Relaxed structures from a DFT study of interstitial H near the interface of amorphous Al2O3 on amorphous InGa3Zn2O8

They can include metastable forms and reference structures, such as a clean host or a free molecule. Learned potentials proposed many of the starting structures, and made any amorphous part.

A periodic cell (Al52Ga30In10O158Zn20), relaxed in r2SCAN:
270
Lattice="11 0 0 0 11 0 0 0 25.3497" pbc="T T T"
Ga 8.35 3.739 0.18
O 7.879 9.407 0.241
O 0.23 9.906 0.282
In 2.464 3.932 0.462
Zn 3.591 0.745 0.679
Zn 7.698 0.419 0.802
Ga 5.574 5.193 0.944
O 5.895 7.153 0.943
Ga 9.552 9.054 0.999
O 3.704 5.502 1.127
Ga 3.175 7.298 1.083
O 5.742 3.178 1.182
O 1.356 7.675 1.237
O 8.906 5.208 1.259
In 10.807 6.123 1.257
O 8.87 2.655 1.628
O 2.955 2.327 1.689
O 3.285 10.142 1.698
O 0.338 0.957 1.773
Zn 10.796 2.855 1.803
Zn 1.415 10.088 1.863
O 6.313 0.429 2.191
O 8.98 10.528 2.189
O 0.739 4.455 2.367
O 9.856 7.762 2.419
Ga 6.079 2.167 2.638
O 3.947 7.842 2.708
O 6.038 5.392 2.805
Zn 8.4 4.148 2.971
Ga 5.708 7.239 2.952
Ga 10.249 0.378 3.222
O 7.246 8.118 3.303
Ga 3.82 9.863 3.422
Ga 2.84 2.057 3.473
O 0.433 9.899 3.611
In 7.229 10.135 3.555
O 4.663 2.553 3.879
O 7.316 2.663 3.911
Zn 8.564 6.979 3.938
Ga 10.963 8.129 3.886
Zn 4.815 4.606 3.977
O 1.101 6.733 3.961
O 2.837 0.37 4.082
Ga 1.29 4.816 4.099
O 10.095 1.875 4.289
Zn 2.982 7.109 4.369
O 5.356 9.907 4.421
O 8.723 5.236 4.53
O 1.759 2.946 4.614
O 3.131 5.152 4.721
O 8.694 10.788 4.92
O 5.062 7.244 5.032
O 2.926 8.952 5.004
Ga 8.354 1.683 5.115
Zn 1.636 10.428 5.166
O 9.877 7.954 5.4
Ga 5.464 2.474 5.585
O 5.888 4.269 5.718
Zn 10.771 2.898 5.841
O 0.547 4.705 5.853
Ga 4.611 8.877 5.919
O 6.687 1.192 6.029
In 7.797 4.896 6.42
Zn 4.829 5.953 6.385
O 8.818 2.861 6.533
In 2.47 3.876 6.548
Zn 10.737 6.337 6.555
In 9.183 9.618 6.648
O 0.512 10.254 6.664
O 4.035 2.417 6.759
O 4.541 10.464 6.977
O 7.129 9.218 7.162
Ga 6.321 10.851 7.274
O 1.376 7.044 7.397
O 0.987 2.431 7.461
O 9.229 5.802 7.557
O 6.314 6.108 7.641
O 3.696 5.113 7.748
Zn 1.485 0.545 7.802
O 4.21 8.077 7.775
Ga 0.887 8.715 7.761
O 8.946 0.238 8.119
O 10.127 8.727 8.375
Ga 4.477 1.928 8.467
In 8.083 2.178 8.473
O 6.162 1.153 8.654
Zn 2.909 6.715 8.696
Ga 3.877 9.818 8.66
O 7.148 4.02 8.838
In 6.199 7.885 8.767
O 2.017 9.615 8.836
O 3.186 0.75 8.924
Ga 5.434 4.869 8.883
Ga 0.393 2.747 9.214
Zn 8.834 5.102 9.288
O 9.666 3.225 9.552
O 4.554 3.312 9.672
O 5.477 9.707 9.652
O 0.275 0.898 9.755
O 1.634 3.97 9.826
Ga 9.611 10.966 9.844
Ga 9.514 7.895 9.873
O 4.867 6.315 9.959
O 7.777 7.382 9.996
Zn 1.946 0.08 10.386
Zn 6.308 0.237 10.545
O 10.029 6.234 10.459
O 8.209 1.025 10.578
O 2.055 6.958 10.569
Ga 3.115 3.361 10.816
O 9.85 9.465 10.953
In 0.756 5.401 11.201
O 3.007 9.798 11.296
O 2.481 1.771 11.52
In 9.175 2.603 11.694
Zn 7.906 6.333 11.727
Ga 4.495 6.361 11.766
Ga 2.207 8.286 11.87
O 5.331 1.021 12.043
O 3.55 4.689 12.038
O 0.011 3.542 12.072
O 8.183 4.451 12.114
O 6.126 6.886 12.426
Zn 3.694 0.153 12.515
O 10.302 1.045 12.798
Ga 1.078 1.553 12.769
Ga 9.884 9.118 12.825
O 3.517 7.472 12.945
O 8.535 7.852 12.966
O 0.655 8.344 12.993
O 0.68 5.658 13.302
Ga 6.194 1.86 13.395
O 1.979 0.054 13.477
Ga 6.772 8.241 13.541
O 8.04 2.108 13.619
O 5.99 3.671 13.668
Zn 4.106 4.126 13.765
Al 7.826 4.101 13.816
O 6.582 10.036 13.773
Al 0.167 4.074 13.853
O 1.377 2.787 14.04
Al 0.727 7.082 14.279
O 9.723 10.025 14.425
Ga 9.455 0.939 14.572
O 9.538 4.034 14.583
O 7.507 5.614 14.785
Al 3.768 7.509 14.784
O 4.217 5.71 15.001
O 5.531 1.361 15.109
O 5.779 7.621 15.085
O 3.398 9.306 15.078
Al 2.029 10.476 15.118
O 2.123 6.835 15.269
O 10.356 7.289 15.333
Al 6.495 10.844 15.309
O 3.319 3.439 15.513
Al 5.889 5.796 15.619
Al 8.794 6.496 15.721
Al 1.51 2.515 15.814
O 8.088 0.369 15.913
O 10.563 1.913 15.87
O 0.849 4.308 15.858
Al 2.555 5.15 15.855
Al 9.971 9.004 15.938
O 2.324 0.95 16.036
O 0.706 9.662 16.028
O 8.288 8.22 16.078
Al 4.826 2.701 16.157
Al 9.851 3.572 16.376
O 5.855 4.131 16.476
O 5.769 9.813 16.515
Al 6.616 8.219 16.735
Al 4.102 9.361 16.723
O 9.042 5.19 16.93
O 8.154 2.877 16.955
O 4.121 7.654 17.034
O 6.735 6.379 17.176
Al 7.372 4.429 17.365
Al 8.048 1.215 17.475
O 4.383 1.947 17.649
O 2.651 5.315 17.604
O 2.958 10.197 17.648
O 1.628 2.578 17.763
Al 1.2 9.63 17.762
Al 2.758 1.026 17.907
O 10.265 9.129 18.107
O 10.406 3.478 18.194
Al 2.942 6.988 18.157
O 1.476 7.965 18.23
O 6.616 0.631 18.333
Al 1.281 4.347 18.348
O 9.445 0.822 18.491
Al 0.01 1.811 18.541
O 6.93 8.555 18.459
O 0.989 0.22 18.581
O 0.206 5.738 18.6
Al 7.327 6.85 18.933
Al 9.548 5.067 18.961
Al 10.837 7.447 18.965
O 7.589 4.789 19.089
O 9.076 6.876 19.091
Al 5.204 1.574 19.202
Al 6.457 10.078 19.373
Al 9.53 10.25 19.354
O 3.471 0.947 19.663
O 4.819 9.355 19.695
O 3.523 6.818 19.796
O 6.001 2.94 20.124
O 1.976 4.248 20.071
O 6.03 6.458 20.086
O 8.03 10.075 20.24
O 0.561 1.899 20.254
Al 1.083 0.146 20.483
Al 6.207 4.722 20.529
O 5.774 0.483 20.62
O 2.21 9.738 20.622
O 9.862 4.695 20.688
O 0.271 7.502 20.687
Al 4.979 7.837 20.681
Al 3.881 10.503 20.691
Al 3.006 5.512 20.837
O 10.529 10.324 20.772
Al 1.393 3.034 21.252
O 4.441 4.652 21.434
Al 6.6 1.844 21.478
Al 0.117 5.828 21.557
Al 1.81 8.145 21.571
O 6.323 8.55 21.678
O 8.288 2.331 21.942
Al 7.676 9.556 21.907
O 7.244 4.9 22.032
O 1.867 6.247 21.952
O 3.674 8.142 21.957
Al 8.916 4.199 22.133
O 2.772 2.431 22.241
O 1.097 0.39 22.283
O 0.522 3.987 22.412
O 4.002 10.907 22.512
Al 10.706 10.171 22.597
Al 4.176 3.417 22.684
O 9.176 9.058 22.717
O 5.673 2.493 22.842
O 9.858 6.04 22.785
O 7.158 0.072 22.866
Al 2.567 0.817 23.064
O 0.872 8.811 23.074
Al 8.487 1.33 23.424
Al 6.641 5.762 23.478
O 5.067 6.383 23.647
Al 9.307 7.48 23.554
Al 4.249 7.89 23.582
Al 5.45 10.758 23.58
O 10.005 0.489 23.853
O 9.306 3.739 23.89
O 7.648 7.111 24.048
Al 0.061 3.976 24.079
O 5.432 9.11 24.244
O 4.045 3.49 24.439
O 2.112 0.598 24.719
O 2.894 8.019 24.714
O 7.558 1.913 24.827
Al 5.719 2.604 24.754
O 6.691 4.528 24.803
Al 1.051 8.383 24.843
O 5.135 0.883 24.889
O 0.921 5.184 25.021
O 10.264 7.689 25.036
O 0.474 2.622 25.139
Al 6.697 8.194 25.122
Al 0.386 0.793 25.213

A periodic cell (Al104Ga60HIn20O316Zn40, charge +1), relaxed in HSE06:
541
Lattice="11 11 0 -11 11 0 0 0 25.3497" pbc="T T T"
Ga -2.648 14.717 0.055
H -2.316 17.125 0.142
Ga -2.645 3.918 0.202
O -3.175 9.346 0.216
O 7.912 9.364 0.23
O 0.269 9.957 0.255
In 2.474 14.896 0.321
O 0.316 20.952 0.291
In 2.53 3.908 0.378
Zn -3.706 11.22 0.6
O -1.882 16.423 0.641
O -5.408 7.158 0.681
Zn 7.563 11.303 0.697
Zn -7.37 11.731 0.667
Zn 3.561 11.749 0.675
O 6.02 7.094 0.921
Ga -1.439 9.117 0.935
Ga -5.398 16.168 0.919
Ga 5.511 16.214 0.945
O 3.748 5.491 1.024
Ga 3.249 7.292 0.995
Ga 3.454 18.321 0.993
Ga -1.393 20.106 0.985
O -2.096 5.487 1.128
O 3.655 16.447 1.13
In -0.089 6.191 1.207
O 1.429 7.734 1.172
O -5.236 14.133 1.151
O 5.773 14.198 1.185
O 1.555 18.8 1.233
In 0.044 17.263 1.307
O -2.002 2.861 1.582
Zn -0.054 2.925 1.647
O 0.366 1.04 1.734
O 3.26 10.175 1.738
O 0.229 12.093 1.684
O -8.021 13.343 1.664
O 2.928 13.367 1.668
Zn -0.225 13.978 1.705
O -2.182 14.105 1.711
O -7.649 10.182 1.751
Zn -9.498 9.823 1.869
Zn 1.417 9.778 1.854
O -2.039 10.524 2.149
O 8.992 10.57 2.17
O -4.746 11.355 2.222
O 6.279 11.389 2.159
O 0.735 4.532 2.342
O -1.134 7.793 2.33
O 0.576 15.564 2.441
O -1.092 18.8 2.38
O 4 7.798 2.615
Ga -4.957 13.106 2.621
Ga 6.033 13.125 2.606
O -5.024 5.515 2.78
Zn -2.702 6.417 2.771
O -7.045 7.848 2.751
O -4.923 16.347 2.779
Ga 5.744 7.22 2.934
O -3.759 8 3.099
Ga -0.725 11.392 3.108
Ga 10.297 11.454 3.125
Zn -2.809 15.103 3.21
Zn -2.299 3.673 3.265
Ga -5.384 7.287 3.323
O 7.272 8.121 3.287
Ga 3.835 9.981 3.447
Ga 2.791 13.083 3.447
Ga -7.111 9.914 3.467
In -3.702 10.004 3.476
In 7.251 10.139 3.519
Ga -8.164 13.065 3.45
O 0.373 9.858 3.554
O 0.441 20.949 3.597
O 1.035 6.78 3.895
Ga -0.246 8.086 3.942
O 7.28 13.454 3.921
O -6.346 13.564 3.857
O 4.641 13.556 3.851
Zn 4.76 15.587 3.9
Ga -0.106 19.199 3.908
O -3.744 13.506 3.952
Zn -6.192 15.613 3.973
O 1.03 17.797 3.958
Ga 1.272 4.875 4.08
O -8.089 11.405 4.139
O 2.802 11.422 4.117
Ga 1.252 15.869 4.117
Zn 2.943 7.152 4.228
Zn -2.501 18.051 4.167
O -1 1.902 4.267
O -2.302 5.24 4.297
O -0.949 12.749 4.331
Zn 2.892 18.157 4.341
O -5.559 9.765 4.421
O 5.385 9.932 4.405
O 1.744 2.98 4.561
O 1.738 14.005 4.585
O -2.408 16.266 4.612
O 3.112 5.206 4.665
O 3.107 16.214 4.69
O 2.963 8.966 4.919
O 5.09 7.246 4.971
O -8.031 8.967 5.021
O -2.431 10.675 4.979
O 8.642 10.739 4.972
O -5.902 7.22 5.148
Zn 1.573 10.351 5.096
Zn -9.337 10.431 5.157
Ga -2.672 12.553 5.17
Ga 8.312 12.575 5.219
O -1.179 18.994 5.411
O -0.936 8.036 5.62
Ga -5.537 13.456 5.569
Ga 5.461 13.473 5.558
O 5.91 15.272 5.614
O -5.136 15.255 5.692
O 0.544 4.728 5.828
Zn -0.281 13.902 5.819
O 0.508 15.718 5.847
Zn -0.273 2.938 5.859
Ga 4.624 8.87 5.873
Ga -6.384 8.864 5.983
O -4.341 12.194 6.13
O 6.65 12.205 6.126
In -3.187 4.993 6.199
Zn 4.797 5.985 6.353
Zn 4.812 16.849 6.42
O -2.232 2.887 6.506
In 2.461 3.868 6.502
O -2.206 13.823 6.521
In 2.425 14.88 6.54
In -3.268 15.841 6.522
Zn -0.241 6.357 6.596
Zn -0.274 17.318 6.637
In -1.894 9.56 6.694
In 9.137 9.625 6.699
O 0.608 10.298 6.71
O -6.976 13.418 6.743
O 4.037 13.462 6.739
O 0.552 21.274 6.676
O 4.523 10.452 6.949
O -6.461 10.452 7.006
O -3.922 9.168 7.236
O 7.112 9.218 7.21
Ga -4.683 10.826 7.346
Ga 6.282 10.837 7.344
O 0.966 2.47 7.446
O 1.346 18.082 7.4
O -1.82 5.756 7.46
O 1.321 7.071 7.524
O 0.953 13.493 7.462
O -1.81 16.798 7.573
O -4.732 17.106 7.625
O 3.663 5.113 7.702
O -4.695 6.016 7.664
O 4.223 8.059 7.702
O 3.622 16.098 7.746
O -6.791 8.06 7.79
Ga 0.861 8.769 7.803
Zn -9.541 11.583 7.822
Zn 1.499 11.63 7.754
Ga 0.884 19.753 7.785
O -2.135 11.222 8.097
O 8.918 11.278 8.117
Ga 4.437 12.929 8.445
O -0.889 19.734 8.362
O -0.887 8.866 8.487
Ga -6.546 12.917 8.451
In -2.956 13.15 8.468
In 8.041 13.225 8.475
Ga 3.854 9.784 8.607
Zn 2.895 6.727 8.695
Ga -7.132 9.8 8.684
O -4.878 12.132 8.713
O 6.123 12.169 8.688
O -3.894 15.003 8.734
Zn 2.885 17.709 8.682
In -4.826 7.827 8.794
In 6.17 7.865 8.769
Ga -5.627 15.863 8.844
O 2.057 9.503 8.941
O -8.974 9.575 8.901
O -7.843 11.749 8.916
O 3.144 11.74 8.869
Ga 5.457 15.836 8.96
O -3.871 3.994 9.076
Ga 0.381 2.772 9.214
Zn -2.216 5.146 9.228
Ga 0.354 13.738 9.232
Zn -2.164 16.079 9.303
O -1.347 3.227 9.517
O -1.384 14.199 9.538
O 5.453 9.713 9.603
O -6.483 14.311 9.647
O 0.277 0.904 9.719
O -5.542 9.668 9.675
O 0.256 11.875 9.71
O 4.487 14.302 9.654
O 1.637 3.968 9.835
Ga -1.391 10.912 9.792
Ga 9.6 11.005 9.837
O 1.599 14.958 9.841
Ga -1.526 18.894 9.85
O 4.841 6.31 9.933
Ga -1.491 7.911 9.93
O -6.129 6.297 9.98
O -3.208 7.304 9.974
O -3.245 18.334 9.973
O -0.909 6.241 10.353
Zn -9.045 11.104 10.409
Zn 1.945 11.052 10.363
O -0.96 17.252 10.425
Zn -4.717 11.214 10.582
Zn 6.27 11.255 10.551
O -2.782 11.984 10.566
O 8.204 12.037 10.584
O 2.089 17.94 10.588
O 2.157 6.928 10.666
Ga 3.105 3.353 10.828
Ga 3.08 14.354 10.831
O -1.193 20.471 10.916
O -1.193 9.467 11.01
In 0.769 5.434 11.175
In 0.746 16.418 11.162
O -8.026 9.813 11.358
O 2.98 9.819 11.375
O 2.444 12.767 11.535
O -8.537 12.78 11.567
In -1.859 2.631 11.659
Ga 4.415 6.375 11.739
In -1.864 13.543 11.691
Zn -3.165 17.313 11.736
Zn -3.154 6.329 11.756
Ga 4.46 17.362 11.782
Ga 2.212 8.299 11.938
Ga 2.207 19.278 11.884
O -0.022 3.58 11.981
O 3.567 4.67 12.043
O -0.04 14.527 11.982
O 3.559 15.671 12.044
O -5.676 12.001 12.09
O 5.33 12.032 12.068
O -2.814 15.43 12.121
O -2.794 4.471 12.161
O -4.914 6.92 12.429
O 6.063 6.901 12.396
Zn -7.308 11.122 12.59
Zn 3.698 11.158 12.554
O -0.686 1.138 12.814
Ga 1.096 12.548 12.835
Ga -1.145 20.072 12.765
Ga 1.104 1.56 12.854
Ga -1.132 9.1 12.871
O -0.685 12.079 12.855
O -2.517 18.85 12.929
O 3.51 7.466 12.998
O -2.493 7.849 12.98
O 0.643 8.331 13.025
O 3.486 18.453 12.979
O 0.625 19.299 12.957
O 0.637 5.659 13.296
O 0.657 16.613 13.265
Ga -4.806 12.843 13.432
Ga 6.196 12.87 13.414
Ga 6.724 8.236 13.521
O 1.998 11.087 13.544
Ga -4.247 8.245 13.569
O -9.031 11.069 13.555
O -2.959 13.097 13.625
O 8.039 13.12 13.62
Al 0.066 4.07 13.7
O -4.995 14.654 13.691
O 5.998 14.675 13.684
Al 0.066 15.036 13.696
Al -3.173 4.097 13.845
Zn 4.139 4.15 13.778
O -4.429 10.037 13.812
O 6.557 10.028 13.777
Al -3.171 15.079 13.825
Zn 4.121 15.146 13.782
O 1.298 2.876 14.085
O 1.306 13.853 14.08
Al 0.723 18.031 14.237
Al 0.72 7.058 14.303
O 9.717 10.036 14.327
O -1.269 10.021 14.459
O -1.445 4.04 14.603
Ga -1.539 11.935 14.609
Ga 9.45 11.968 14.556
O -1.446 15.028 14.595
O -3.49 5.607 14.808
Al -7.256 7.492 14.839
Al 3.764 7.49 14.833
O -3.482 16.593 14.794
O 4.238 5.704 15.037
O 4.22 16.706 15.031
O -5.213 7.613 15.106
O 5.809 7.607 15.098
O -7.635 9.292 15.097
O 3.402 9.297 15.093
O -5.469 12.355 15.138
O 5.539 12.361 15.12
Al -8.998 10.466 15.196
Al 2.045 10.476 15.167
O -0.671 18.267 15.247
O 2.118 6.783 15.28
Al -4.508 10.839 15.349
Al 6.501 10.841 15.308
O 2.091 17.774 15.258
O -0.648 7.282 15.354
O 3.325 3.431 15.507
O 3.316 14.43 15.512
Al -5.107 5.794 15.641
Al -5.091 16.782 15.639
Al -2.208 17.477 15.739
Al -2.214 6.497 15.751
Al -1.044 19.988 15.774
O -0.449 1.909 15.876
Al 1.466 2.522 15.858
Al 2.587 5.124 15.897
O -2.912 11.37 15.929
O 8.105 11.356 15.896
O -0.428 12.906 15.896
Al 1.477 13.51 15.857
Al 2.564 16.122 15.892
Al -1.014 8.995 15.968
O 0.722 9.653 16.047
O 0.89 4.286 16.134
O -2.705 8.221 16.1
O -8.711 11.966 16.053
O 2.329 11.962 16.061
O 0.867 15.274 16.12
O -2.677 19.222 16.086
O 0.631 20.654 16.065
Al -6.18 13.696 16.181
Al 4.825 13.7 16.172
Al -1.128 3.569 16.398
Al -1.101 14.575 16.405
O -5.248 9.799 16.537
O 5.787 9.805 16.515
O -5.131 15.119 16.502
O 5.859 15.127 16.488
Al -4.377 8.215 16.749
Al 6.643 8.217 16.728
Al -6.916 9.354 16.743
Al 4.121 9.36 16.724
O -2.843 2.862 16.944
O -1.954 5.178 16.936
O -1.936 16.181 16.94
O -6.913 7.639 16.988
O 4.126 7.652 17.014
O -2.815 13.867 16.955
O -4.254 6.376 17.183
O -4.222 17.374 17.174
Al -3.614 4.411 17.362
Al -3.597 15.404 17.367
Al -2.937 12.212 17.492
Al 8.069 12.199 17.467
O 2.724 5.316 17.635
O -8.113 10.179 17.609
O 2.975 10.195 17.644
O 2.695 16.312 17.628
O -6.636 12.919 17.656
O 4.403 12.943 17.666
O 1.616 2.533 17.816
Al 1.22 9.62 17.775
O 1.633 13.531 17.816
Al 1.13 20.596 17.819
Al -8.275 12.005 17.924
Al 2.778 12.024 17.925
O -0.717 9.116 18.097
O -0.623 3.459 18.222
Al 1.265 4.348 18.228
Al 2.966 6.988 18.16
O 1.499 7.958 18.237
Al 2.949 17.98 18.156
O -4.372 11.62 18.339
O 6.639 11.61 18.331
O -0.604 14.464 18.253
Al 1.261 15.346 18.262
O 1.483 18.934 18.263
O -0.686 20.1 18.287
O -4.065 8.532 18.473
O 6.943 8.541 18.453
O -1.526 11.822 18.487
O 9.442 11.807 18.509
Al 0.004 1.809 18.575
O 0.211 5.733 18.58
O -10.033 11.211 18.615
O 1 11.193 18.61
Al 0.035 12.806 18.577
O 0.204 16.727 18.649
Al -3.648 6.833 18.933
Al -3.658 17.843 18.929
Al -1.437 5.058 18.958
Al -0.147 7.433 18.953
Al -1.438 16.051 19.005
Al -0.165 18.434 19.027
O -3.397 4.78 19.081
O -1.905 6.867 19.085
O -3.404 15.739 19.097
O -1.928 17.838 19.13
Al -5.809 12.518 19.19
Al 5.239 12.555 19.209
Al -1.422 10.255 19.339
Al -4.534 10.045 19.4
Al 6.486 10.07 19.368
Al 9.542 10.257 19.409
O -6.212 9.345 19.601
O 4.865 9.344 19.714
O -7.529 11.892 19.662
O 3.512 11.923 19.67
O 3.558 6.826 19.795
O 3.602 17.801 19.763
O 1.973 4.26 20.03
O 1.989 15.251 20.033
O -4.917 6.447 20.11
O 6.054 6.436 20.08
O -5.023 13.897 20.128
O 6.074 13.907 20.118
O -2.924 10.1 20.207
O 0.548 1.899 20.284
O 8.031 10.039 20.261
O 0.584 12.884 20.289
Al 1.115 11.131 20.49
Al -9.939 11.157 20.502
Al -4.796 15.691 20.491
Al 6.25 15.699 20.511
Al -5.997 7.835 20.609
O -8.852 9.724 20.597
O 2.245 9.726 20.618
O -5.218 11.426 20.607
O 5.814 11.469 20.634
O -1.131 4.71 20.688
O 0.293 7.497 20.672
Al 5.014 7.819 20.678
Al -7.164 10.417 20.669
Al 3.912 10.485 20.7
Al 3.013 5.5 20.794
O -0.442 10.315 20.771
O -1.154 15.713 20.766
Al 3.063 16.483 20.774
O 0.251 18.46 20.754
O -0.501 21.377 20.841
Al 1.4 3.065 21.211
Al 1.456 14.04 21.226
O 4.459 4.653 21.422
Al -4.408 12.772 21.44
O 4.481 15.584 21.357
Al 0.136 5.833 21.531
Al 1.841 8.132 21.539
O -4.662 8.649 21.544
Al 6.663 12.829 21.473
Al 0.22 16.771 21.59
Al 1.811 19.141 21.553
O 6.356 8.494 21.724
O -2.714 13.237 21.847
O 1.893 6.243 21.924
O 3.707 8.138 21.937
O -7.304 8.261 21.865
Al 7.697 9.528 21.926
Al -3.279 9.579 21.861
O 1.978 17.276 21.901
O -3.717 4.859 22.023
O 8.341 13.321 21.976
Al -2.165 14.984 22.011
O -3.747 15.847 22.001
Al -2.042 4.185 22.137
O 2.83 13.409 22.201
O -8.223 13.455 22.209
O -9.886 11.392 22.302
O 1.135 11.365 22.284
O 0.52 3.998 22.384
O 0.661 15.035 22.398
O -6.998 10.943 22.474
O 4.026 10.893 22.528
Al -0.265 10.175 22.583
Al -6.786 14.382 22.628
Al 4.236 14.385 22.634
Al -0.275 21.191 22.627
O -1.807 9.065 22.706
O -1.791 20.035 22.731
O -1.094 6.047 22.791
O -3.806 11.082 22.844
O -5.299 13.433 22.826
O 5.725 13.455 22.841
O 7.201 11.055 22.889
O 0.903 8.815 23.033
Al -8.418 11.848 23.032
Al 2.593 11.83 23.045
O -0.798 17.004 23.033
O 0.898 19.823 23.071
Al -4.349 5.752 23.42
O -5.911 6.396 23.371
Al -2.467 12.341 23.403
Al -4.291 16.757 23.431
Al -1.675 7.484 23.534
Al -6.725 7.897 23.462
Al 4.319 7.936 23.541
Al -5.534 10.762 23.475
Al 8.519 12.335 23.463
Al 5.483 10.786 23.576
Al -1.518 18.487 23.559
O 5.185 6.458 23.667
O -1.713 14.65 23.739
O -0.964 11.503 23.823
O -1.672 3.781 23.93
O 10.036 11.488 23.887
Al 0.089 4.011 24.048
O -3.347 7.103 24.002
Al -0.008 15.274 23.996
O -5.544 9.119 24.116
O -3.199 18.041 24.056
O 5.493 9.132 24.248
O -6.905 14.439 24.389
O 4.102 14.494 24.39
O 2.968 19.014 24.64
O 2.95 8.051 24.662
O -8.808 11.615 24.698
O 2.112 11.731 24.701
Al -5.251 13.579 24.725
O -4.318 4.573 24.807
Al 1.085 8.434 24.777
O -3.381 12.908 24.837
Al 5.762 13.604 24.752
O -4.292 15.514 24.767
Al 1.158 19.426 24.819
O -5.733 11.807 24.902
O 5.155 11.883 24.909
O 7.584 12.909 24.863
O 0.976 5.186 25.008
O -0.695 7.749 24.992
Al -4.362 8.157 25.031
O 1.02 16.273 25.049
O 0.58 2.638 25.056
Al 6.746 8.146 25.062
O 0.408 13.787 25.074
O -0.633 18.775 25.069
Al 0.465 0.794 25.212
Al 0.387 11.903 25.185
